Relaxed structures from a DFT study of these cases:
- a Ga dangling bond (backed by three As) with Si in place of the Ga near the interface of Al2O3 on In0.5Ga0.5As(110)
- a Ga dangling bond (backed by three As) near the interface of Al2O3 on In0.5Ga0.5As(110)

They can include metastable forms and reference structures, such as a clean host or a free molecule. Learned potentials proposed many of the starting structures, and made any amorphous part.

A periodic cell (Al60As54Ga29H3In24O90Si, charge -2), relaxed in r2SCAN:
261
Lattice="11.849 0 0 0 12.4576 0 0.4713 -0.3127 30.4117" pbc="T T T"
As 1.901 4.483 0.184
As 1.768 8.289 0.203
As 7.348 8.474 0.156
Ga 9.329 2.443 0.428
As 7.565 4.304 0.419
Si 3.438 6.419 0.366
As 1.922 0.313 0.517
As 7.923 0.091 0.606
Ga 3.314 2.539 0.611
Ga 8.741 6.543 0.569
Ga 8.949 10.255 0.6
Ga 2.825 10.419 0.756
H 8.835 0.324 1.794
In 0.338 4.308 2.321
As 10.415 6.324 2.436
In 0.265 8.357 2.369
In 6.089 8.405 2.447
In 6.1 0.082 2.499
In 0.163 0.193 2.498
As 10.521 10.448 2.516
As 4.628 2.241 2.642
As 10.482 2.312 2.638
In 6.12 4.38 2.583
As 4.434 6.381 2.595
As 4.485 10.489 2.569
As 7.718 8.419 4.538
As 1.764 0.117 4.604
As 7.707 0.11 4.604
Ga 3.13 2.205 4.633
As 1.773 4.287 4.564
As 7.732 4.293 4.64
Ga 9.113 6.353 4.572
As 1.749 8.4 4.57
Ga 3.107 10.483 4.628
Ga 9.097 10.494 4.567
Ga 9.088 2.204 4.656
Ga 3.144 6.354 4.673
In 0.182 4.235 6.646
In 6.133 8.392 6.64
In 0.178 0.099 6.684
In 6.117 0.09 6.686
As 4.506 2.168 6.715
As 10.423 2.167 6.745
In 6.112 4.248 6.702
As 4.517 6.325 6.729
As 10.437 6.318 6.681
In 0.17 8.404 6.651
As 4.513 10.464 6.669
As 10.423 10.48 6.673
As 1.758 8.377 8.743
As 7.713 8.371 8.746
Ga 3.14 10.444 8.726
Ga 9.064 10.462 8.743
As 1.773 0.067 8.769
As 7.69 0.076 8.793
Ga 9.07 2.145 8.807
Ga 3.134 2.151 8.791
As 1.762 4.224 8.758
As 7.701 4.217 8.797
Ga 3.131 6.303 8.768
Ga 9.076 6.293 8.765
As 4.502 6.265 10.821
In 6.109 8.33 10.823
In 0.17 8.359 10.836
As 4.528 10.418 10.763
As 10.402 10.433 10.825
In 0.175 0.047 10.852
In 6.089 0.061 10.875
As 4.482 2.123 10.891
As 10.415 2.124 10.889
In 0.187 4.186 10.863
In 6.099 4.19 10.876
As 10.428 6.265 10.865
Ga 3.203 10.397 12.831
As 1.795 -0.015 12.921
As 1.804 4.164 12.942
Ga 3.152 6.25 12.876
Ga 9.049 6.245 12.944
As 1.796 8.335 12.891
As 7.658 8.299 12.938
Ga 8.963 10.423 12.85
As 7.63 0.057 12.991
Ga 3.156 2.074 13.008
Ga 9.024 2.099 12.951
As 7.65 4.183 12.994
As 4.625 10.443 14.835
In 11.889 -0.071 14.871
In 12.005 8.384 14.947
As 10.299 10.334 14.877
As 10.476 2.086 14.956
In 12.062 4.138 15.02
As 4.405 6.219 14.993
As 10.477 6.232 14.991
In 6.05 8.266 15.037
In 6.023 4.137 15.093
As 4.48 2.04 15.157
In 6.281 0.042 15.296
Ga 2.628 6.454 16.716
Ga 3.106 10.358 16.726
As 1.641 -0.094 16.92
As 7.923 3.898 16.943
Ga 2.82 2.025 17.039
Ga 9.046 6.074 17.003
Ga 8.95 10.29 16.959
As 1.46 8.534 17.149
As 7.591 8.115 17.178
Ga 9.556 1.821 17.259
As 1.497 4.25 17.308
As 7.827 0.006 17.451
H 4.106 10.525 17.945
H 7.135 4.054 18.221
O 10.766 2.761 18.445
O 3.578 6.591 18.362
O 10.302 9.951 18.359
O 9.99 5.503 18.833
O 3.394 1.419 18.9
O 10.463 0.417 19.081
Al 11.339 4.373 19.056
O 5.021 4.031 19.164
Al 2.092 0.095 19.301
Al 10.976 11.291 19.294
Al 3.832 5.246 19.445
O 5.184 8.954 19.529
Al 3.848 7.813 19.606
Al 7.03 8.392 19.669
O 8.731 7.581 19.814
Al 9.712 9.04 19.786
O 0.806 11.137 19.765
O 8.039 9.811 19.866
Al 11.124 1.767 19.994
Al 4.053 2.627 20.005
O 6.284 11.544 20.069
O 1.088 1.341 20.244
O 2.795 4.035 20.221
Al 9.002 5.96 20.24
O 3.219 11.216 20.24
Al 4.893 10.553 20.273
O 5.928 2.215 20.387
O 0.751 5.694 20.413
O 2.289 8.349 20.375
Al 6.254 3.933 20.458
O 4.532 6.483 20.549
O 7.367 5.298 20.554
Al 1.893 10.095 20.639
O 11.004 3.567 20.706
O 11.209 8.448 20.728
O 10.078 10.705 20.844
Al 6.307 0.613 20.851
Al 0.781 7.373 20.937
Al 8.129 11.146 20.949
O 8.031 0.465 21.21
Al 1.678 4.583 21.479
O 6.737 7.872 21.45
O 10.571 1.167 21.735
O 3.574 2.103 21.693
Al 5.922 6.269 21.656
Al 1.874 1.747 21.769
O 9.861 5.884 21.832
O 5.418 4.468 21.926
O 5.047 10.018 22.006
O 5.142 0.287 22.082
Al 11.131 9.886 22.066
Al 10.287 4.16 22.219
O 1.098 9.844 22.193
Al 8.899 1.392 22.382
O 1.181 3.166 22.497
O 8.843 3.171 22.634
Al 6.521 9.206 22.62
O 7.751 10.518 22.591
O 2.622 5.403 22.716
O 0.547 7.04 22.73
O 1.375 0.441 22.833
Al 11.465 0.37 23.028
Al 4.869 1.879 23.027
Al 10.605 7.123 22.982
Al 4.692 11.399 23.096
O 5.161 6.516 23.216
O 10.313 8.837 23.238
O 6.614 2.028 23.355
Al 4.305 4.932 23.385
O 11.02 11.205 23.381
O 3.065 11.011 23.625
O 11.209 4.321 23.688
Al 1.923 9.677 23.801
O 8.91 0.454 23.922
Al 1.93 6.574 23.923
O 2.852 8.159 23.897
Al 7.595 3.283 24.044
O 4.301 3.312 24.111
O 6.117 8.62 24.223
O 6.015 11.425 24.247
Al 2.383 0.212 24.345
O 4.158 0.737 24.329
O 11.244 1.534 24.339
Al 0.576 2.909 24.277
Al 7.787 11.498 24.293
Al 4.473 7.571 24.432
O 10.057 6.579 24.549
O 6.854 4.664 24.689
Al 10.656 10.022 24.68
O 2.036 1.981 24.881
O 3.541 5.92 24.917
O 0.547 9.432 24.909
O 8.857 10.275 25.079
Al 9.741 1.388 25.244
Al 11.211 5.219 25.232
O 8.738 2.838 25.374
O 0.867 6.275 25.379
Al 3.611 2.515 25.544
Al 5.475 0.103 25.558
O 1.773 11.83 25.698
O 12.072 3.709 25.84
Al 6.491 8.334 25.924
O 7.269 0.039 26.003
O 7.461 6.857 26.121
Al 9.21 6.914 26.063
O 4.807 7.949 26.177
Al 6.738 5.173 26.332
O 4.855 1.586 26.54
O 4.585 11.268 26.482
Al 3.681 5.398 26.62
O 10.829 10.382 26.572
O 2.896 3.778 26.703
O 10.163 5.593 26.7
Al 0.74 9.711 26.707
O 2.528 9.462 26.763
Al 8.812 9.989 26.841
O 9.911 1.324 26.984
O 6.995 9.661 26.96
Al 2.822 11.263 26.953
O 5.253 5.214 27.135
Al 1.121 6.639 27.133
O 9.412 8.296 27.147
Al 8.776 2.896 27.196
Al 1.226 3.522 27.29
O 2.831 6.75 27.445
O 7.544 4.156 27.54
O 12.085 8.092 27.537
Al 3.673 8.354 27.503
Al 7.698 0.152 27.735
Al 5.607 10.516 27.754
O 0.631 5.129 27.962
O 0.987 11.017 28.001
O 8.938 11.351 27.964
O 3.069 0.208 28.099
O 0.815 2.022 28.132
Al 4.706 0.943 28.212
O 7.696 1.835 28.217
O 10.183 3.472 28.197
Al 10.728 5.109 28.293
Al 10.838 11.13 28.282
O 6.058 12.12 28.42
Al 10.879 1.795 28.535
Al 10.589 8.122 28.531
O 4.582 9.399 28.56
Al 1.303 0.252 28.734
Al 6.69 3.176 28.904
O 11.32 0.153 29.04
O 5.139 2.279 29.306
O 10.379 6.514 29.288
O 10.557 9.682 29.339

A periodic cell (Al60As54Ga29H3In24O90Si, charge +1, net moment 1 μB), relaxed in r2SCAN:
261
Lattice="11.849 0 0 0 12.4576 0 0.4713 -0.3127 30.4117" pbc="T T T"
As 1.748 4.191 0.208
As 1.717 8.133 0.238
As 7.369 8.256 0.153
As 1.658 12.422 0.3
As 7.834 4.139 0.42
Ga 9.091 1.892 0.624
Ga 8.909 6.452 0.643
Si 3.072 6.171 0.681
Ga 8.947 10.029 0.702
Ga 2.811 10.291 0.814
As 7.745 12.276 0.793
Ga 2.842 2.074 0.874
H 8.562 12.292 2.069
In 0.232 4.126 2.409
In 6.101 8.236 2.449
In 6.157 4.125 2.484
As 10.439 6.187 2.549
In 0.271 8.2 2.486
In 0.204 12.345 2.5
As 10.508 2.014 2.606
As 4.462 6.16 2.601
As 10.462 10.237 2.614
As 4.434 10.255 2.625
As 4.49 2.1 2.651
In 5.887 12.387 2.708
Ga 9.024 2.014 4.643
As 1.707 4.101 4.601
As 7.673 4.101 4.62
Ga 9.049 6.174 4.64
As 1.752 8.218 4.639
As 7.645 8.224 4.581
As 1.743 12.389 4.632
Ga 3.082 2.038 4.72
Ga 3.102 6.146 4.71
Ga 3.087 10.305 4.711
Ga 9.017 10.297 4.65
As 7.635 12.389 4.673
In 0.13 -0.06 6.706
As 10.373 2.007 6.715
In 0.117 4.085 6.701
In 6.079 4.08 6.729
As 4.479 6.151 6.737
As 10.376 6.161 6.719
In 0.117 8.236 6.701
In 6.072 8.23 6.7
As 4.482 10.312 6.727
As 10.378 10.32 6.702
In 6.066 -0.056 6.785
As 4.46 2.018 6.765
As 1.72 -0.063 8.784
As 7.66 -0.057 8.844
Ga 3.072 2.022 8.835
Ga 9.024 2.014 8.815
As 1.705 4.09 8.787
As 7.661 4.083 8.813
Ga 3.073 6.163 8.784
Ga 9.022 6.162 8.813
As 1.715 8.243 8.769
As 7.668 8.238 8.775
Ga 3.084 10.317 8.773
Ga 9.019 10.324 8.78
As 4.462 6.155 10.814
As 4.483 10.313 10.791
As 10.365 10.323 10.836
In 11.976 -0.058 10.875
In 6.038 -0.042 10.919
As 4.436 2.018 10.905
As 10.37 2.017 10.893
In 6.053 4.08 10.9
In 11.98 4.079 10.901
As 10.383 6.159 10.887
In 6.056 8.225 10.852
In 11.975 8.248 10.869
Ga 8.912 10.347 12.845
As 1.762 -0.094 12.926
Ga 3.111 6.164 12.872
As 1.76 8.249 12.909
As 7.616 8.223 12.949
Ga 3.158 10.314 12.86
As 7.589 -0.02 13.015
Ga 3.111 1.998 13.018
Ga 8.979 2.025 12.971
As 1.766 4.085 12.956
As 7.606 4.103 13.013
Ga 8.995 6.163 12.958
As 10.263 10.287 14.849
In 11.849 -0.118 14.863
In 11.94 8.321 14.941
As 4.571 10.386 14.869
As 10.453 2.043 14.969
In 12.039 4.096 15.044
As 4.378 6.16 14.977
As 10.431 6.167 14.99
In 5.999 8.212 15.036
In 6 4.082 15.13
As 4.45 1.994 15.151
In 6.226 -0.012 15.31
Ga 2.611 6.464 16.683
Ga 3.017 10.32 16.734
As 1.602 -0.086 16.917
Ga 8.916 10.269 16.915
Ga 2.794 2.034 17.011
As 7.919 3.837 16.98
Ga 9.013 6.029 17
As 1.378 8.493 17.146
As 7.57 8.068 17.158
Ga 9.583 1.772 17.293
As 1.502 4.266 17.322
As 7.806 -0.018 17.435
H 3.982 10.45 17.982
H 7.165 3.981 18.288
O 3.586 6.641 18.319
O 10.328 9.984 18.275
O 10.807 2.812 18.437
O 9.973 5.542 18.841
O 3.398 1.445 18.89
O 10.456 0.48 19.026
O 4.978 4.06 19.128
Al 11.332 4.427 19.07
Al 10.978 11.341 19.19
Al 2.099 0.137 19.278
Al 3.786 5.279 19.388
Al 3.858 7.842 19.575
Al 7.035 8.439 19.601
O 5.158 9.021 19.572
Al 9.735 9.098 19.712
O 8.044 9.869 19.675
O 0.785 11.177 19.725
Al 11.159 1.817 19.949
O 8.758 7.657 19.86
Al 4.021 2.677 19.981
O 6.261 11.557 20.063
O 2.777 4.078 20.231
Al 8.996 6.024 20.236
O 3.193 11.279 20.249
O 1.098 1.358 20.261
O 2.294 8.365 20.349
Al 4.848 10.607 20.321
O 5.928 2.292 20.41
Al 6.242 4.008 20.383
O 0.713 5.702 20.416
O 7.344 5.383 20.524
O 4.513 6.49 20.519
Al 1.879 10.107 20.532
O 10.933 3.603 20.724
O 11.275 8.534 20.667
Al 6.308 0.667 20.751
O 10.064 10.743 20.755
Al 8.095 11.195 20.753
Al 0.784 7.394 20.892
O 8.039 0.522 21.101
O 6.694 7.941 21.378
Al 1.662 4.613 21.491
Al 5.936 6.315 21.593
O 10.659 1.192 21.681
O 3.545 2.133 21.667
Al 1.853 1.78 21.784
O 5.453 4.49 21.917
O 9.819 5.932 21.86
Al 11.166 9.95 21.967
O 5.245 0.405 22.081
O 1.176 9.965 22.149
O 4.97 10.178 22.1
Al 8.999 1.408 22.224
Al 10.202 4.199 22.226
O 7.751 10.48 22.388
O 1.138 3.195 22.518
Al 6.451 9.247 22.533
O 8.732 3.145 22.605
O 2.622 5.434 22.724
O 0.564 7.083 22.711
Al 11.461 0.418 23.047
O 1.41 0.498 22.956
Al 4.817 1.969 22.985
Al 10.619 7.154 22.985
O 5.196 6.593 23.163
O 10.41 8.881 23.178
Al 4.755 11.598 23.234
Al 4.328 5.023 23.334
O 11.026 11.241 23.298
O 8.923 0.436 23.708
O 11.125 4.386 23.706
Al 1.954 9.659 23.706
O 2.886 8.179 23.828
O 6.445 1.965 23.888
Al 1.956 6.619 23.908
Al 7.947 11.378 23.939
O 4.264 3.409 24.038
Al 7.581 3.309 24.109
O 3.196 10.893 24.128
O 4.085 0.737 24.164
O 6.135 8.736 24.173
O 6.248 11.68 24.201
Al 0.458 2.992 24.281
O 11.173 1.557 24.359
Al 4.527 7.65 24.392
Al 2.34 0.562 24.479
O 10.114 6.709 24.61
Al 10.708 10.036 24.596
O 6.878 4.74 24.685
O 3.612 6.026 24.915
O 0.69 9.677 24.911
O 2.049 2.233 24.973
O 8.855 10.273 24.958
Al 9.501 1.281 25.217
Al 11.222 5.337 25.245
Al 6.01 0.68 25.26
O 8.814 2.924 25.344
O 0.903 6.391 25.389
Al 3.693 2.777 25.569
O 12.071 3.837 25.843
Al 6.55 8.516 25.889
O 2.051 -0.201 26.038
O 7.715 0.474 25.964
Al 3.315 11.017 25.96
O 7.51 7.01 26.071
Al 9.261 7.027 26.141
O 4.817 8.183 26.118
O 5.023 1.806 26.343
Al 6.827 5.316 26.312
O 4.913 11.451 26.326
O 10.769 10.315 26.379
Al 3.788 5.611 26.642
O 3.001 3.986 26.73
O 10.194 5.649 26.753
O 2.515 9.706 26.826
Al 0.653 9.943 26.763
Al 8.973 10.099 26.78
O 10.091 1.417 26.867
O 7.128 9.817 26.931
Al 8.977 3.048 27.145
O 5.367 5.464 27.149
Al 1.184 6.808 27.135
Al 1.322 3.667 27.207
O 9.443 8.365 27.272
O 2.9 6.959 27.44
O 7.726 4.305 27.489
Al 3.738 8.563 27.505
O 12.159 8.27 27.597
Al 7.908 0.334 27.725
Al 5.744 10.725 27.704
Al 1.759 0.331 27.798
O 0.95 1.997 27.837
O 0.748 5.253 27.944
O 0.504 11.466 27.957
O 9.07 11.465 27.978
Al 4.961 1.214 28.085
Al 11.083 1.858 28.228
O 6.273 -0.127 28.308
O 3.382 0.586 28.255
O 8.041 1.983 28.272
O 10.396 3.503 28.315
Al 10.857 5.203 28.334
O 4.727 9.567 28.504
Al 10.654 8.246 28.6
Al 10.724 11.478 28.765
Al 6.955 3.31 28.854
O 5.428 2.569 29.046
O 10.52 6.599 29.344
O 10.707 0.707 29.493
O 10.594 9.805 29.476

A periodic cell (Al60As54Ga29H3In24O90Si, charge +2), relaxed in r2SCAN:
261
Lattice="11.849 0 0 0 12.4576 0 0.4713 -0.3127 30.4117" pbc="T T T"
As 7.371 8.253 0.143
As 1.774 4.206 0.259
As 1.742 8.092 0.284
As 1.68 12.401 0.301
As 7.842 4.128 0.409
Ga 9.109 1.881 0.593
Ga 8.908 6.444 0.62
Ga 8.958 10.026 0.678
Ga 2.863 10.296 0.839
As 7.764 12.268 0.799
Ga 2.89 2.037 0.895
Si 2.843 6.154 1.021
H 8.59 12.289 2.07
In 0.197 4.122 2.489
In 6.201 4.073 2.486
In 6.145 8.27 2.454
In 0.242 12.332 2.514
As 10.521 1.986 2.588
As 4.52 6.152 2.615
As 10.412 6.177 2.552
In 0.234 8.18 2.567
As 10.471 10.242 2.597
As 4.513 2.082 2.681
As 4.455 10.253 2.657
In 5.923 12.377 2.724
As 1.716 4.089 4.632
As 7.683 4.089 4.635
As 7.657 8.218 4.598
Ga 3.095 2.022 4.749
Ga 9.046 2.008 4.652
Ga 9.047 6.164 4.664
As 1.763 8.218 4.67
Ga 3.099 10.307 4.742
Ga 9.039 10.286 4.66
As 1.751 12.382 4.655
As 7.662 12.381 4.686
Ga 3.087 6.14 4.757
In 0.134 -0.066 6.733
As 10.379 2 6.725
In 0.117 4.079 6.741
In 6.088 4.066 6.749
As 4.497 6.146 6.746
As 10.379 6.155 6.731
In 0.117 8.229 6.738
In 6.082 8.232 6.72
As 4.492 10.31 6.746
As 10.386 10.314 6.712
In 6.081 -0.062 6.8
As 4.47 2.008 6.782
As 1.724 -0.068 8.801
Ga 9.026 2.009 8.832
As 1.713 4.085 8.806
As 7.665 4.078 8.827
Ga 3.073 6.158 8.8
Ga 9.023 6.156 8.832
As 1.723 8.239 8.788
As 7.673 8.233 8.788
Ga 3.088 10.315 8.794
Ga 9.022 10.318 8.795
As 7.666 -0.063 8.858
Ga 3.077 2.014 8.857
As 4.466 6.15 10.818
As 4.486 10.31 10.803
As 10.368 10.318 10.844
In 11.974 -0.061 10.893
In 6.037 -0.046 10.935
As 4.439 2.013 10.917
As 10.37 2.013 10.902
In 6.054 4.074 10.916
In 11.978 4.075 10.921
As 10.384 6.155 10.896
In 6.056 8.222 10.867
In 11.974 8.244 10.888
As 1.761 -0.097 12.935
Ga 3.107 6.161 12.879
As 1.761 8.246 12.919
Ga 3.154 10.312 12.872
Ga 8.908 10.343 12.853
As 7.589 -0.023 13.023
Ga 3.108 1.995 13.031
Ga 8.975 2.022 12.983
As 1.766 4.082 12.965
As 7.604 4.1 13.023
Ga 8.991 6.159 12.968
As 7.616 8.22 12.956
In 11.843 -0.121 14.869
In 11.93 8.317 14.946
As 10.259 10.284 14.852
As 4.566 10.382 14.876
As 10.449 2.039 14.974
As 4.376 6.158 14.98
As 10.425 6.162 14.993
In 5.994 8.21 15.043
In 5.997 4.081 15.144
In 12.033 4.093 15.052
As 4.448 1.994 15.155
In 6.216 -0.015 15.316
Ga 2.604 6.467 16.684
Ga 3.005 10.313 16.737
As 1.601 -0.086 16.913
Ga 8.908 10.266 16.915
Ga 2.788 2.035 17.01
As 7.918 3.831 16.984
Ga 9.005 6.026 17.003
As 1.365 8.49 17.149
As 7.565 8.068 17.158
Ga 9.583 1.76 17.301
As 1.499 4.267 17.322
As 7.799 -0.023 17.433
H 3.967 10.433 17.987
H 7.164 3.975 18.293
O 3.582 6.649 18.317
O 10.32 9.987 18.274
O 10.803 2.816 18.43
O 9.967 5.547 18.835
O 3.392 1.449 18.883
O 10.452 0.486 19.014
O 4.973 4.067 19.12
Al 11.328 4.431 19.063
Al 10.972 11.346 19.186
Al 2.094 0.141 19.274
Al 3.782 5.286 19.384
Al 3.852 7.849 19.573
Al 7.027 8.446 19.599
O 5.153 9.028 19.575
Al 9.727 9.104 19.711
O 8.037 9.875 19.678
O 0.778 11.183 19.719
Al 11.155 1.823 19.941
O 8.749 7.662 19.852
Al 4.017 2.683 19.971
O 6.253 11.563 20.062
O 2.773 4.084 20.227
Al 8.989 6.031 20.228
O 1.092 1.362 20.253
O 2.287 8.373 20.348
Al 4.841 10.613 20.323
O 3.187 11.288 20.25
O 5.921 2.299 20.404
Al 6.237 4.015 20.374
O 0.708 5.711 20.413
O 7.337 5.39 20.52
O 4.509 6.496 20.517
Al 1.872 10.116 20.529
Al 6.304 0.675 20.744
O 10.932 3.608 20.716
O 11.261 8.537 20.672
O 10.058 10.753 20.753
Al 8.089 11.203 20.753
Al 0.777 7.402 20.887
O 8.034 0.53 21.094
O 6.691 7.947 21.377
Al 1.659 4.622 21.484
Al 5.934 6.321 21.587
O 10.652 1.197 21.672
O 3.542 2.135 21.656
Al 1.85 1.785 21.772
O 5.45 4.494 21.913
O 9.812 5.941 21.851
Al 11.155 9.958 21.967
O 5.252 0.416 22.085
O 1.164 9.974 22.145
O 4.966 10.188 22.104
Al 8.994 1.417 22.217
Al 10.197 4.21 22.212
O 7.743 10.491 22.39
O 1.139 3.2 22.511
Al 6.446 9.253 22.53
O 8.728 3.156 22.599
O 2.616 5.442 22.72
O 0.558 7.095 22.709
O 1.406 0.506 22.947
Al 11.458 0.424 23.035
Al 4.813 1.983 22.97
Al 10.611 7.166 22.973
O 5.192 6.599 23.158
O 10.402 8.892 23.184
Al 4.756 11.61 23.236
Al 4.323 5.03 23.325
O 11.018 11.25 23.301
O 8.912 0.447 23.703
O 11.123 4.394 23.689
Al 1.944 9.666 23.697
O 2.88 8.189 23.829
O 6.444 1.987 23.881
Al 1.949 6.628 23.899
Al 7.94 11.387 23.938
O 4.257 3.416 24.03
Al 7.583 3.33 24.1
O 3.182 10.908 24.118
O 4.083 0.756 24.161
O 6.131 8.744 24.172
O 6.241 11.696 24.218
O 11.168 1.565 24.346
Al 0.451 2.998 24.261
Al 4.523 7.656 24.385
Al 2.339 0.565 24.467
O 10.104 6.712 24.599
Al 10.702 10.047 24.599
O 6.866 4.746 24.694
O 3.61 6.033 24.913
O 0.684 9.687 24.912
O 2.038 2.236 24.977
O 8.85 10.288 24.965
Al 6.03 0.724 25.237
Al 9.503 1.294 25.203
Al 11.212 5.343 25.226
O 8.813 2.936 25.338
O 0.898 6.392 25.384
Al 3.691 2.773 25.555
O 12.054 3.84 25.824
Al 6.545 8.519 25.885
Al 3.298 11.007 25.947
O 2.049 -0.196 26.029
O 7.712 0.495 25.963
O 7.502 7.011 26.073
Al 9.252 7.026 26.128
O 4.814 8.181 26.116
O 5.022 1.805 26.342
Al 6.816 5.319 26.321
O 4.885 11.415 26.349
O 10.764 10.312 26.392
Al 3.789 5.614 26.634
O 3.003 3.987 26.72
O 10.193 5.654 26.744
O 2.504 9.7 26.827
Al 0.65 9.938 26.761
Al 8.961 10.097 26.782
O 10.093 1.423 26.856
O 7.119 9.811 26.942
Al 8.968 3.044 27.139
Al 1.182 6.799 27.126
Al 1.319 3.665 27.163
O 5.361 5.469 27.172
O 9.437 8.361 27.266
O 2.896 6.957 27.448
O 7.714 4.298 27.493
Al 3.736 8.561 27.493
O 12.164 8.261 27.605
Al 7.89 0.328 27.72
Al 5.726 10.708 27.716
Al 1.755 0.345 27.767
O 0.949 2.013 27.837
O 0.751 5.238 27.938
O 0.509 11.476 27.954
O 9.059 11.467 27.977
Al 4.952 1.206 28.079
Al 11.08 1.865 28.214
O 6.26 -0.137 28.311
O 3.361 0.612 28.271
O 8.04 1.975 28.274
O 10.384 3.505 28.315
Al 10.857 5.199 28.318
O 4.711 9.544 28.53
Al 10.648 8.24 28.585
Al 10.721 11.478 28.738
Al 6.947 3.296 28.849
O 5.421 2.555 29.058
O 10.52 6.592 29.34
O 10.711 0.71 29.481
O 10.596 9.803 29.461
